Relaxed structures from a DFT study of F on O's site in amorphous In-Ga-Zn oxide (In:Ga:Zn = 1:1:2)

They can include metastable forms and reference structures, such as a clean host or a free molecule. Learned potentials proposed many of the starting structures, and made any amorphous part.

A periodic cell (FGa18In18O89Zn36, charge +1), relaxed in r2SCAN:
162
Lattice="12.8108 0 0 0 12.8108 0 0 0 12.8108" pbc="T T T"
O 10.655 0.18 0.021
Ga 1.475 0.206 0.104
Zn 0.257 4.297 0.248
O 6.762 5.152 0.276
O 11.962 5.915 0.298
Ga 3.215 3.214 0.54
O 3.848 9.053 0.497
Zn 7.362 7.014 0.558
O 8.725 10.302 0.596
Ga 9.126 12.107 0.648
O 2.511 1.567 0.729
O 2.064 4.65 0.736
Zn 1.92 8.59 0.734
In 4.356 11.265 0.751
O 5.1 0.438 1.018
O 12.076 2.688 1.023
Ga 6.826 0.844 1.175
O 4.449 6.089 1.422
Ga 11.457 9.899 1.416
Ga 10.494 3.53 1.549
O 7.197 2.641 1.612
O 0.574 12.579 1.66
Ga 2.7 5.854 1.997
Zn 5.001 8.34 1.977
O 10.775 8.27 1.965
Zn 7.56 9.831 2.04
In 11.55 0.668 2.106
O 4.285 3.217 2.084
In 5.92 4.468 2.068
Zn 11.466 6.442 2.094
O 0.442 9.622 2.109
O 1.799 7.42 2.219
O 7.05 7.918 2.179
O 5.728 10.357 2.171
O 10.685 11.416 2.202
O 8.093 12.655 2.153
Zn 3.707 1.019 2.311
O 9.933 2.019 2.408
O 10.308 4.978 2.619
O 3.419 11.774 2.615
In 1.457 11.24 3.005
In 8.208 1.924 3.487
O 7.091 5.324 3.502
Ga 0.605 8.23 3.526
Zn 9.317 11.61 3.548
O 2.409 5.023 3.614
Zn 5.061 11.341 3.617
Zn 9.995 8.479 3.681
O 12.605 6.433 3.812
Zn 3.466 3.498 3.854
O 4.913 8.109 3.911
O 8.612 9.846 4.004
O 6.246 1.263 4.099
O 3.02 1.635 4.071
Zn 9.081 5.074 4.066
O 11.959 0.564 4.168
In 6.912 7.377 4.292
O 1.967 9.211 4.474
Ga 0.867 5.067 4.565
O 11.897 8.726 4.644
O 8.823 0.264 4.743
O 0.206 3.357 4.665
O 9.338 6.938 4.715
In 1.025 1.288 4.751
O 1.596 12.031 4.881
O 8.417 3.423 5.022
Ga 3.503 8.263 5.019
O 4.84 3.736 5.244
Zn 6.694 4.27 5.215
Zn 4.717 1.672 5.296
O 5.642 11.725 5.311
Ga 7.047 0.145 5.426
Zn 10.671 0.228 5.583
In 11.339 6.609 5.71
O 3.025 6.706 5.738
O 10.383 10.951 5.79
O 6.337 6.09 6.001
O 7.082 8.895 5.996
Ga 8.676 10.008 5.966
Zn 4.437 5.48 6.09
Ga 11.653 9.697 6.206
In 2.174 10.677 6.25
O 0.456 5.551 6.343
O 3.847 9.441 6.54
In 12.153 3.29 6.588
Zn 5.689 10.262 6.573
O 10.639 4.883 6.676
F 7.845 11.57 6.67
O 7.071 1.345 6.824
O 0.781 1.556 6.766
Zn 8.675 2.491 6.829
O 10.522 1.75 6.856
O 4.088 1.327 7.094
O 0.302 10.296 7.109
O 11.114 8.135 7.151
Zn 1.942 6.322 7.312
Zn 6.955 7.399 7.284
Zn 2.253 0.916 7.777
O 3.53 4.964 7.802
O 9.004 9.71 7.825
Zn 3.781 3.105 7.987
Zn 9.42 5.245 8.1
O 2.316 11.733 8.217
In 5.807 0.697 8.347
O 5.696 11.188 8.296
O 8.309 3.685 8.401
Zn 3.947 8.65 8.441
O 8.531 6.952 8.473
Ga 9.898 8.277 8.541
Zn 11.262 1.377 8.621
O 2.313 7.655 8.626
Ga 0.495 11.315 8.637
O 12.422 3.087 8.665
O 5.577 7.605 8.666
O 5.409 2.721 9.094
Zn 4.532 5.945 9.107
In 7.844 10.911 9.074
O 12.052 12.533 9.066
O 2.57 2.111 9.364
Zn 4.039 11.416 9.406
O 7.418 0.043 9.621
Ga 6.856 3.69 9.591
In 12.383 4.786 9.768
O 10.309 5.094 10.028
O 6.207 5.346 10.135
O 4.675 0.252 10.233
Zn 0.9 2.109 10.204
O 0.206 6.626 10.176
In 7.179 7.285 10.216
O 10.596 8.36 10.221
O 3.735 9.628 10.226
O 0.35 10.43 10.241
Zn 9.506 3.352 10.312
O 7.655 9.292 10.339
O 10.421 1.677 10.404
Ga 1.95 7.16 10.376
Zn 4.138 2.1 10.601
O 9.575 11.409 10.623
O 3.451 6.216 10.748
Zn 8.864 0.594 10.797
Zn 12.373 8.631 10.933
O 7.739 2.841 10.963
In 11.608 11.839 11.109
Zn 2.049 10.249 11.173
O 0.054 3.47 11.31
Zn 6.236 12.418 11.25
O 0.318 0.62 11.527
In 9.346 9.45 11.607
O 1.422 8.416 11.699
Ga 4.883 9.131 11.668
O 4.32 3.487 11.93
O 5.845 7.581 11.894
Zn 11.584 1.95 12.035
In 10.261 5.928 11.981
O 8.689 7.25 11.977
O 5.637 10.76 11.983
In 4.901 5.576 12.067
O 7.724 0.263 12.422
O 11.46 9.95 12.372
O 2.498 11.54 12.498
Zn 7.811 3.52 12.735
O 9.716 3.983 12.703

A periodic cell (FGa18In18O89Zn36, charge +1), relaxed in HSE06:
162
Lattice="12.8108 0 0 0 12.8108 0 0 0 12.8108" pbc="T T T"
O 10.661 0.165 0.016
Ga 1.477 0.204 0.104
Zn 0.236 4.285 0.253
O 6.746 5.152 0.282
O 11.922 5.892 0.291
Ga 3.21 3.222 0.542
Zn 7.341 7.02 0.548
O 3.846 9.066 0.492
O 8.735 10.296 0.582
O 2.528 1.563 0.703
Zn 1.925 8.581 0.73
In 4.352 11.279 0.742
Ga 9.139 12.097 0.654
O 2.039 4.631 0.757
O 5.118 0.424 1.046
O 12.058 2.674 1.029
Ga 6.843 0.834 1.182
O 4.426 6.054 1.407
Ga 11.464 9.898 1.416
O 7.192 2.631 1.624
Ga 10.48 3.51 1.557
O 0.58 12.596 1.665
Ga 2.683 5.847 1.997
O 10.797 8.274 1.978
Zn 5.003 8.395 1.982
Zn 7.568 9.833 2.038
In 11.553 0.667 2.107
O 4.281 3.219 2.083
In 5.908 4.466 2.059
Zn 11.459 6.432 2.095
O 0.448 9.638 2.123
O 1.785 7.415 2.21
O 7.038 7.923 2.182
O 5.732 10.371 2.154
O 10.693 11.42 2.194
O 8.099 12.635 2.15
Zn 3.695 1.026 2.302
O 9.927 1.998 2.414
O 10.301 4.962 2.613
O 3.408 11.773 2.6
In 1.452 11.257 2.999
In 8.211 1.929 3.495
O 7.07 5.335 3.486
Ga 0.6 8.235 3.526
Zn 9.324 11.613 3.547
O 2.391 5.026 3.617
Zn 5.059 11.366 3.593
Zn 10.015 8.47 3.696
Zn 3.453 3.503 3.848
O 12.601 6.439 3.811
O 4.891 8.126 3.906
O 8.632 9.846 3.996
O 6.264 1.283 4.119
O 3.007 1.639 4.072
Zn 9.073 5.091 4.054
O 11.973 0.573 4.162
In 6.859 7.376 4.279
O 1.959 9.203 4.483
Ga 0.852 5.074 4.566
O 8.827 0.273 4.738
O 0.21 3.363 4.699
O 9.389 6.923 4.73
O 11.909 8.727 4.658
In 1.024 1.289 4.767
O 1.6 12.027 4.874
O 8.41 3.433 5.013
Ga 3.492 8.269 5.024
O 4.834 3.739 5.23
Zn 6.686 4.28 5.195
Zn 4.71 1.683 5.296
O 5.655 11.737 5.284
Ga 7.055 0.155 5.429
Zn 10.674 0.241 5.576
In 11.349 6.609 5.731
O 3.05 6.712 5.744
O 10.382 10.943 5.795
O 6.339 6.101 5.983
O 7.078 8.89 5.966
Ga 8.672 10.002 5.95
Zn 4.443 5.472 6.099
Ga 11.65 9.695 6.21
In 2.154 10.672 6.242
O 0.458 5.585 6.332
O 3.833 9.459 6.534
Zn 5.681 10.278 6.543
In 12.157 3.293 6.605
F 7.844 11.561 6.642
O 10.67 4.891 6.717
O 7.093 1.331 6.841
O 0.795 1.56 6.771
Zn 8.681 2.503 6.827
O 10.534 1.758 6.858
O 4.11 1.328 7.104
O 0.297 10.303 7.109
O 11.105 8.144 7.155
Zn 1.958 6.323 7.305
Zn 6.96 7.405 7.274
Zn 2.273 0.911 7.776
O 3.547 4.963 7.807
O 8.973 9.702 7.812
Zn 3.784 3.104 8.009
Zn 9.428 5.25 8.123
O 2.313 11.727 8.206
O 5.707 11.187 8.28
In 5.829 0.711 8.358
O 8.304 3.695 8.407
Zn 3.949 8.659 8.439
O 8.53 6.959 8.48
Ga 9.888 8.29 8.539
Zn 11.275 1.372 8.622
O 2.333 7.641 8.636
Ga 0.5 11.313 8.638
O 12.432 3.099 8.672
O 5.583 7.613 8.661
O 5.42 2.726 9.097
Zn 4.523 5.963 9.121
In 7.819 10.889 9.059
O 12.072 12.535 9.079
O 2.575 2.106 9.372
Zn 4.056 11.425 9.393
O 7.431 0.011 9.62
Ga 6.849 3.712 9.594
In 12.363 4.775 9.8
O 10.302 5.075 10.057
O 6.206 5.365 10.137
O 4.701 0.259 10.222
Zn 0.901 2.108 10.204
O 0.217 6.604 10.158
In 7.172 7.296 10.214
O 10.594 8.386 10.208
O 3.742 9.644 10.223
O 0.355 10.43 10.238
Zn 9.477 3.325 10.296
O 7.669 9.291 10.338
O 10.414 1.671 10.398
Ga 1.948 7.147 10.377
Zn 4.148 2.104 10.602
O 9.605 11.392 10.618
Zn 8.898 0.53 10.794
O 3.448 6.213 10.764
Zn 12.373 8.627 10.923
O 7.713 2.864 10.963
In 11.624 11.825 11.111
Zn 2.051 10.24 11.173
O 0.05 3.457 11.316
Zn 6.253 12.419 11.253
O 0.32 0.609 11.532
In 9.357 9.452 11.598
O 1.424 8.406 11.693
Ga 4.877 9.14 11.668
O 4.309 3.499 11.935
O 5.836 7.589 11.884
Zn 11.582 1.931 12.035
In 10.214 5.885 12.007
O 8.686 7.241 11.974
O 5.623 10.768 11.979
In 4.897 5.579 12.07
O 7.737 0.262 12.428
O 11.469 9.95 12.376
O 2.497 11.541 12.497
Zn 7.79 3.51 12.74
O 9.693 3.96 12.724

A periodic cell (FGa18In18O89Zn36, charge -1), relaxed in r2SCAN:
162
Lattice="12.8108 0 0 0 12.8108 0 0 0 12.8108" pbc="T T T"
Ga 1.493 0.169 0.089
O 10.554 0.235 0.136
O 9.666 3.778 0.102
O 6.823 5.164 0.289
O 11.9 5.785 0.336
Zn 0.183 4.151 0.449
Ga 3.216 3.186 0.54
O 3.844 9.097 0.523
Zn 7.297 7.088 0.551
O 8.727 10.307 0.623
Zn 1.919 8.565 0.745
O 5.068 0.508 0.824
O 2.415 1.586 0.765
O 2.007 4.573 0.778
In 4.355 11.318 0.755
Ga 9.075 12.105 0.802
Ga 6.78 0.849 1.195
O 11.928 2.606 1.199
O 4.433 5.917 1.376
Ga 11.506 9.863 1.399
O 0.55 12.396 1.555
O 7.178 2.614 1.694
Ga 10.336 3.378 1.826
O 10.851 8.203 1.928
In 11.592 0.591 2.029
In 5.921 4.401 2.034
Ga 2.715 5.753 2.033
Zn 4.994 8.583 2.047
O 4.266 3.147 2.131
Zn 11.515 6.356 2.138
O 0.488 9.562 2.061
O 1.805 7.325 2.192
O 6.973 7.979 2.174
Zn 7.61 9.931 2.182
O 7.999 12.67 2.248
Zn 3.749 1.062 2.296
O 5.752 10.478 2.286
O 10.73 11.351 2.268
O 3.394 11.88 2.528
O 10.249 4.968 2.686
O 9.866 1.991 2.946
In 1.504 11.209 3
O 7 5.3 3.53
Ga 0.656 8.198 3.499
O 2.459 4.869 3.637
Zn 10.012 8.363 3.617
Zn 5.205 11.697 3.625
In 7.882 1.461 3.781
O 12.655 6.372 3.819
O 4.74 7.934 3.836
O 5.859 0.815 3.852
O 8.708 9.783 3.853
O 12.054 0.641 4.029
Zn 3.611 3.38 4.013
Zn 9.954 11.478 4.024
O 3.001 1.573 4.122
Zn 8.977 5.039 4.094
In 6.733 7.321 4.224
O 2.001 9.283 4.344
Ga 0.911 5.017 4.567
O 11.971 8.65 4.64
O 0.088 3.37 4.692
O 9.398 6.884 4.742
In 1.033 1.325 4.804
Zn 10.665 1.601 4.871
O 1.385 12.041 4.852
O 9.187 0.249 4.973
O 8.274 3.344 4.999
Ga 3.426 8.297 5.023
Zn 4.527 0.859 5.294
Zn 6.616 4.272 5.275
O 4.403 11.632 5.39
O 4.781 3.778 5.5
In 11.354 6.615 5.713
O 2.857 6.716 5.66
F 7.375 11.353 5.748
O 6.872 8.81 5.786
Ga 8.513 9.784 5.762
O 10.276 10.615 5.774
O 6.308 6.101 6.032
Zn 4.394 5.676 6.056
Ga 11.764 9.644 6.204
In 2.465 10.926 6.152
O 0.501 5.484 6.373
Zn 5.559 10.415 6.441
O 3.814 9.307 6.598
O 0.927 1.759 6.808
O 10.579 2.088 6.785
In 12.339 3.49 6.766
O 10.679 4.975 6.811
Ga 8.643 12.686 6.767
O 7.372 1.274 6.885
Zn 8.681 2.755 6.864
O 0.44 10.333 6.994
O 4.166 1.307 7.123
O 11.187 8.129 7.199
Zn 6.937 7.492 7.267
Zn 4.208 3.231 7.442
Zn 1.957 6.31 7.353
O 8.673 9.493 7.628
O 3.575 5.017 7.784
Zn 2.33 1.085 7.922
Zn 9.502 5.339 8.243
O 5.764 11.287 8.177
O 2.386 11.819 8.182
In 5.917 0.738 8.332
Zn 11.253 1.365 8.498
O 8.318 3.799 8.477
O 8.509 6.967 8.509
Ga 9.847 8.332 8.463
Zn 3.932 8.653 8.459
Ga 0.571 11.336 8.524
O 2.318 7.617 8.681
O 5.587 7.629 8.688
O 12.377 3.126 8.825
O 5.435 2.81 8.983
In 8.008 11.032 8.957
O 12.188 12.618 9.012
Zn 4.523 5.968 9.134
Zn 4.106 11.479 9.328
O 2.451 2.094 9.544
Ga 6.827 3.765 9.634
O 7.383 0.071 9.753
In 12.329 4.775 10.038
O 10.581 8.548 10.109
O 0.377 10.434 10.139
O 4.702 0.316 10.172
Zn 9.459 3.265 10.199
O 10.247 5.056 10.212
O 6.196 5.41 10.182
O 0.187 6.64 10.225
In 7.183 7.388 10.213
O 3.784 9.686 10.202
Zn 0.768 2.031 10.291
O 7.711 9.404 10.286
O 10.402 1.626 10.358
Ga 1.944 7.145 10.425
Zn 4.106 2.183 10.488
O 9.664 11.445 10.597
O 3.448 6.21 10.793
Zn 8.881 0.536 10.876
Zn 12.363 8.634 10.855
O 7.702 2.881 10.974
In 11.671 11.827 11.036
Zn 2.061 10.267 11.106
Zn 6.19 12.457 11.291
O 12.758 3.376 11.489
O 0.209 0.581 11.615
In 9.358 9.507 11.605
O 1.434 8.454 11.694
Ga 4.877 9.178 11.679
O 5.843 7.626 11.893
O 4.351 3.474 11.95
O 8.697 7.271 12.003
O 5.669 10.771 12.039
Zn 11.413 1.957 12.11
In 4.93 5.566 12.077
In 10.076 5.748 12.222
O 11.484 9.964 12.353
O 2.563 11.587 12.372
O 7.743 0.259 12.489
Zn 7.755 3.424 12.776

A periodic cell (FGa18In18O89Zn36, charge -1), relaxed in HSE06:
162
Lattice="12.8108 0 0 0 12.8108 0 0 0 12.8108" pbc="T T T"
Ga 1.49 0.162 0.095
O 9.643 3.792 0.109
O 10.547 0.239 0.158
O 6.798 5.171 0.293
O 11.871 5.78 0.335
Zn 0.159 4.149 0.444
Ga 3.209 3.195 0.543
Zn 7.28 7.094 0.54
O 3.839 9.11 0.518
O 8.734 10.315 0.612
O 2.425 1.582 0.739
Zn 1.918 8.564 0.743
In 4.351 11.33 0.746
O 5.074 0.5 0.846
O 1.983 4.554 0.8
Ga 9.07 12.112 0.802
Ga 6.782 0.854 1.2
O 11.906 2.597 1.198
O 4.409 5.887 1.364
Ga 11.511 9.865 1.403
O 0.558 12.415 1.572
O 7.159 2.62 1.686
Ga 10.319 3.37 1.821
O 10.871 8.212 1.95
In 11.592 0.587 2.032
In 5.908 4.4 2.026
Ga 2.697 5.747 2.033
O 4.259 3.152 2.13
Zn 11.498 6.351 2.143
Zn 4.994 8.631 2.053
O 0.496 9.574 2.066
O 1.792 7.32 2.183
O 6.957 7.979 2.174
Zn 7.62 9.92 2.178
O 8.003 12.682 2.246
Zn 3.722 1.062 2.285
O 5.763 10.499 2.272
O 10.744 11.35 2.277
O 3.388 11.873 2.514
O 10.241 4.954 2.68
O 9.852 1.991 2.95
In 1.505 11.214 2.999
O 6.982 5.311 3.515
Ga 0.654 8.199 3.496
O 2.45 4.877 3.644
Zn 10.045 8.361 3.65
Zn 5.213 11.725 3.607
In 7.892 1.457 3.786
O 12.656 6.374 3.821
O 4.717 7.961 3.831
O 8.72 9.77 3.849
O 5.882 0.825 3.87
O 12.064 0.666 4.019
Zn 3.596 3.38 4.007
Zn 9.947 11.467 4.026
O 2.99 1.572 4.121
Zn 8.973 5.051 4.086
In 6.679 7.321 4.211
O 1.995 9.282 4.341
Ga 0.896 5.014 4.561
O 0.087 3.369 4.709
O 11.988 8.64 4.657
In 1.031 1.322 4.812
O 9.465 6.859 4.758
O 1.386 12.041 4.843
Zn 10.665 1.595 4.872
O 9.184 0.247 4.98
O 8.264 3.346 4.999
Ga 3.415 8.31 5.03
Zn 4.52 0.855 5.293
Zn 6.61 4.28 5.255
O 4.387 11.632 5.368
O 4.779 3.775 5.489
In 11.376 6.608 5.742
O 2.881 6.729 5.672
F 7.362 11.336 5.719
O 6.878 8.792 5.762
Ga 8.507 9.775 5.753
O 10.273 10.592 5.77
O 6.309 6.107 6.013
Zn 4.398 5.666 6.062
In 2.458 10.936 6.146
Ga 11.764 9.637 6.21
O 0.51 5.484 6.366
Zn 5.546 10.44 6.433
O 3.801 9.328 6.598
O 0.943 1.768 6.802
O 10.59 2.09 6.788
In 12.348 3.49 6.773
Ga 8.631 12.672 6.768
O 7.385 1.27 6.909
Zn 8.688 2.753 6.864
O 10.72 4.985 6.859
O 0.433 10.345 6.989
O 4.187 1.302 7.131
O 11.191 8.131 7.212
Zn 1.975 6.295 7.348
Zn 6.944 7.489 7.259
Zn 4.242 3.229 7.434
O 8.663 9.472 7.615
O 3.594 5.012 7.788
Zn 2.345 1.091 7.92
O 5.769 11.3 8.168
O 2.384 11.817 8.167
In 5.936 0.741 8.346
Zn 9.505 5.337 8.264
Zn 11.263 1.369 8.506
O 8.315 3.805 8.477
O 8.511 6.968 8.523
Ga 9.843 8.333 8.466
Zn 3.928 8.654 8.457
Ga 0.575 11.337 8.517
O 2.333 7.595 8.69
O 5.592 7.634 8.681
O 12.395 3.131 8.823
In 8.024 11.03 8.934
O 5.448 2.813 8.983
O 12.2 12.617 9.014
Zn 4.519 5.977 9.147
Zn 4.116 11.491 9.316
O 2.451 2.069 9.559
Ga 6.826 3.783 9.631
O 7.396 0.048 9.755
In 12.319 4.758 10.046
O 10.581 8.554 10.108
O 0.382 10.433 10.129
O 4.723 0.321 10.168
Zn 9.44 3.261 10.21
O 10.253 5.044 10.229
O 6.198 5.423 10.184
O 0.199 6.607 10.223
In 7.176 7.407 10.207
O 3.785 9.697 10.198
Zn 0.77 2.025 10.3
O 7.74 9.41 10.271
O 10.397 1.631 10.358
Ga 1.943 7.129 10.427
Zn 4.112 2.187 10.483
O 9.693 11.44 10.599
O 3.447 6.207 10.807
Zn 12.365 8.628 10.848
Zn 8.897 0.508 10.876
O 7.686 2.9 10.973
In 11.69 11.808 11.023
Zn 2.062 10.257 11.105
Zn 6.205 12.451 11.29
O 12.751 3.366 11.488
O 0.202 0.559 11.622
In 9.367 9.516 11.598
O 1.434 8.443 11.686
Ga 4.865 9.186 11.68
O 5.836 7.638 11.876
O 4.336 3.485 11.953
O 8.696 7.266 12.005
O 5.653 10.774 12.037
Zn 11.417 1.933 12.112
In 4.926 5.565 12.076
In 10.06 5.742 12.222
O 11.489 9.966 12.358
O 2.554 11.582 12.376
O 7.743 0.265 12.494
Zn 7.738 3.436 12.775
